Relaxed crystal structures

RaTa8O14 (Pbam), relaxed in r2SCAN:
{"group": "Pbam", "cell": {"a": 9.432, "b": 10.27, "c": 5.963}, "sites": [["Ra", "2a", 0, 0, 0], ["Ta", "4g", 0.1178, 0.3365, 0], ["Ta", "4h", 0.119, 0.8366, 0.5], ["Ta", "8i", 0.1223, 0.5755, 0.2295], ["O", "2b", 0, 0, 0.5], ["O", "2d", 0, 0.5, 0.5], ["O", "4g", 0.2452, 0.1589, 0], ["O", "4h", 0.2282, 0.6763, 0.5], ["O", "8i", 0.0066, 0.7534, 0.2498], ["O", "8i", 0.245, 0.9116, 0.2548]]}
